Relaxed structures: Immm Ti3B4(001) on Pnma YF3(010)

6 cells of Ti3B4(001) on 2 of YF3(010), with [010] along [100]; the film is strained by −2.1% and −4.6% in the plane and +1.1% along its normal. The learned potential PET-MAD placed the film on the substrate, for up to three pairs of terminations. DFT then relaxed up to 6 Å on each side of the interface, with the rest of the substrate held and the rest of the film rigid, and the same atoms of each slab alone.

The interface (48 B, 72 F, 36 Ti and 24 Y atoms), relaxed in r2SCAN+rVV10:
180
Lattice="0 6.3697 0 -8.6792 0 0 0 0 48" pbc="T T F"
F -4.939 1.006 7.211
F -0.599 1.006 7.211
F -5.91 4.191 7.211
F -1.571 4.191 7.211
F -6.954 0.131 8.435
F -2.614 0.131 8.435
F -8.231 3.318 8.435
F -3.891 3.318 8.435
Y -6.168 2.375 8.479
Y -1.828 2.375 8.479
Y -4.68 5.559 8.478
Y -0.341 5.559 8.478
F -4.889 1.052 9.795
F -0.55 1.052 9.795
F -5.959 4.237 9.797
F -1.619 4.237 9.797
F -7.028 2.14 10.63
F -2.689 2.14 10.63
F -8.159 5.327 10.63
F -3.819 5.327 10.63
Y -8.407 0.836 11.922
Y -4.067 0.836 11.922
F -4.709 3.051 11.931
F -0.369 3.051 11.931
Y -6.786 4.021 11.922
Y -2.446 4.021 11.922
F -6.138 6.234 11.931
F -1.799 6.234 11.931
F -7.02 2.127 13.21
F -2.68 2.127 13.21
F -8.169 5.311 13.21
F -3.829 5.311 13.21
F -4.85 1.058 14.073
F -0.511 1.058 14.073
F -5.999 4.243 14.073
F -1.659 4.243 14.073
F -6.879 0.134 15.35
F -2.539 0.134 15.35
Y -6.238 2.351 15.35
Y -1.898 2.351 15.35
F -8.31 3.319 15.35
F -3.97 3.319 15.35
Y -4.611 5.535 15.35
Y -0.272 5.535 15.35
F -4.85 1.058 16.628
F -0.511 1.058 16.628
F -5.999 4.243 16.628
F -1.659 4.243 16.628
F -7.02 2.127 17.49
F -2.68 2.127 17.49
F -8.169 5.311 17.49
F -3.829 5.311 17.49
Y -8.408 0.834 18.768
Y -4.068 0.834 18.768
F -4.709 3.051 18.768
F -0.369 3.051 18.768
Y -6.781 4.019 18.768
Y -2.441 4.019 18.768
F -6.14 6.236 18.768
F -1.801 6.236 18.768
F -7.02 2.127 20.046
F -2.68 2.127 20.046
F -8.169 5.311 20.046
F -3.829 5.311 20.046
F -4.85 1.058 20.908
F -0.511 1.058 20.908
F -5.999 4.243 20.908
F -1.659 4.243 20.908
F -2.542 0.14 22.193
F -6.877 0.15 22.188
Y -6.227 2.366 22.206
Y -1.905 2.351 22.172
F -8.307 3.325 22.193
F -3.972 3.335 22.187
Y -0.264 5.536 22.173
Y -4.622 5.551 22.206
F -0.478 1.083 23.425
F -1.691 4.268 23.425
F -4.852 1.068 23.477
F -5.998 4.253 23.477
F -2.676 2.129 24.304
F -8.171 5.315 24.304
F -6.98 2.15 24.392
F -3.868 5.336 24.391
Y -8.414 0.838 25.526
F -0.397 3.08 25.527
Y -2.436 4.024 25.526
F -1.773 6.264 25.527
F -4.669 3.092 25.565
F -6.178 6.275 25.569
Y -4.07 0.861 25.678
Y -6.778 4.045 25.678
F -2.533 2.156 26.826
F -8.316 5.34 26.827
F -7.336 2.171 27.022
F -3.516 5.357 27.02
Ti -8.28 2.184 28.947
Ti -5.47 2.179 28.928
Ti -2.567 2.186 28.91
Ti -8.29 5.371 28.91
Ti -5.386 5.363 28.928
Ti -2.576 5.369 28.947
B -1.086 0.595 29.649
B -1.091 3.78 29.649
B -6.871 0.575 29.693
B -3.986 0.604 29.695
B -6.871 3.789 29.695
B -3.985 3.76 29.693
B -8.324 0.588 30.578
B -5.428 0.592 30.592
B -2.531 0.598 30.574
B -8.325 3.783 30.574
B -5.428 3.777 30.592
B -2.532 3.773 30.579
Ti -6.879 2.185 31.469
Ti -3.978 2.183 31.466
Ti -1.09 2.186 31.456
Ti -6.878 5.368 31.465
Ti -3.977 5.37 31.469
Ti -1.087 5.37 31.456
B -8.324 0.591 32.355
B -5.428 0.592 32.359
B -2.532 0.593 32.356
B -8.324 3.778 32.356
B -5.428 3.776 32.359
B -2.533 3.776 32.355
B -6.876 0.594 33.284
B -3.981 0.593 33.288
B -1.088 0.593 33.285
B -6.875 3.778 33.288
B -3.981 3.778 33.284
B -1.089 3.778 33.285
Ti -8.321 2.185 34.025
Ti -5.428 2.185 34.025
Ti -2.535 2.185 34.025
Ti -8.321 5.37 34.025
Ti -5.428 5.37 34.025
Ti -2.535 5.37 34.025
Ti -6.875 0.593 35.809
Ti -3.982 0.593 35.809
Ti -1.089 0.593 35.809
Ti -6.875 3.778 35.809
Ti -3.982 3.778 35.809
Ti -1.089 3.778 35.809
B -8.323 2.186 36.549
B -5.43 2.186 36.549
B -2.537 2.186 36.549
B -8.323 5.371 36.549
B -5.43 5.371 36.549
B -2.537 5.371 36.549
B -6.876 2.186 37.467
B -3.983 2.186 37.467
B -1.09 2.186 37.467
B -6.876 5.371 37.467
B -3.983 5.371 37.467
B -1.09 5.371 37.467
Ti -8.323 0.593 38.367
Ti -5.43 0.593 38.367
Ti -2.537 0.593 38.367
Ti -8.323 3.778 38.367
Ti -5.43 3.778 38.367
Ti -2.537 3.778 38.367
B -6.877 2.185 39.247
B -3.984 2.185 39.247
B -1.091 2.185 39.247
B -6.877 5.37 39.247
B -3.984 5.37 39.247
B -1.091 5.37 39.247
B -8.323 2.186 40.159
B -5.43 2.186 40.159
B -2.537 2.186 40.159
B -8.323 5.371 40.159
B -5.43 5.371 40.159
B -2.537 5.371 40.159
Ti -6.877 0.595 40.89
Ti -3.984 0.595 40.89
Ti -1.091 0.595 40.89
Ti -6.877 3.78 40.89
Ti -3.984 3.78 40.89
Ti -1.091 3.78 40.89

The strained slab of Immm Ti3B4(001) alone (48 B and 36 Ti atoms), relaxed in r2SCAN+rVV10:
84
Lattice="0 6.3697 0 -8.6792 0 0 0 0 25.6" pbc="T T F"
Ti -8.32 2.253 6.832
Ti -5.427 2.253 6.832
Ti -2.534 2.253 6.832
Ti -8.32 5.438 6.832
Ti -5.427 5.438 6.832
Ti -2.534 5.438 6.832
B -6.873 0.661 7.558
B -3.98 0.661 7.558
B -1.087 0.661 7.558
B -6.873 3.846 7.558
B -3.98 3.846 7.558
B -1.087 3.846 7.558
B -8.32 0.661 8.466
B -5.427 0.661 8.466
B -2.534 0.661 8.466
B -8.32 3.846 8.466
B -5.427 3.846 8.466
B -2.534 3.846 8.466
Ti -6.873 2.253 9.345
Ti -3.98 2.253 9.345
Ti -1.087 2.253 9.345
Ti -6.873 5.438 9.345
Ti -3.98 5.438 9.345
Ti -1.087 5.438 9.345
B -8.32 0.661 10.239
B -5.427 0.661 10.239
B -2.534 0.661 10.239
B -8.32 3.845 10.239
B -5.427 3.845 10.239
B -2.534 3.845 10.239
B -6.873 0.661 11.168
B -3.98 0.661 11.168
B -1.087 0.661 11.168
B -6.873 3.845 11.168
B -3.98 3.845 11.168
B -1.087 3.845 11.168
Ti -8.32 2.253 11.908
Ti -5.426 2.253 11.908
Ti -2.533 2.253 11.908
Ti -8.32 5.438 11.908
Ti -5.426 5.438 11.908
Ti -2.533 5.438 11.908
Ti -6.873 0.661 13.691
Ti -3.98 0.661 13.691
Ti -1.087 0.661 13.691
Ti -6.873 3.846 13.691
Ti -3.98 3.846 13.691
Ti -1.087 3.846 13.691
B -8.321 2.254 14.431
B -5.428 2.254 14.431
B -2.535 2.254 14.431
B -8.321 5.439 14.431
B -5.428 5.439 14.431
B -2.535 5.439 14.431
B -6.875 2.254 15.349
B -3.981 2.254 15.349
B -1.088 2.254 15.349
B -6.875 5.439 15.349
B -3.981 5.439 15.349
B -1.088 5.439 15.349
Ti -8.321 0.661 16.249
Ti -5.428 0.661 16.249
Ti -2.535 0.661 16.249
Ti -8.321 3.846 16.249
Ti -5.428 3.846 16.249
Ti -2.535 3.846 16.249
B -6.875 2.253 17.129
B -3.982 2.253 17.129
B -1.089 2.253 17.129
B -6.875 5.438 17.129
B -3.982 5.438 17.129
B -1.089 5.438 17.129
B -8.322 2.254 18.041
B -5.429 2.254 18.041
B -2.536 2.254 18.041
B -8.322 5.439 18.041
B -5.429 5.439 18.041
B -2.536 5.439 18.041
Ti -6.875 0.663 18.772
Ti -3.982 0.663 18.772
Ti -1.089 0.663 18.772
Ti -6.875 3.848 18.772
Ti -3.982 3.848 18.772
Ti -1.089 3.848 18.772
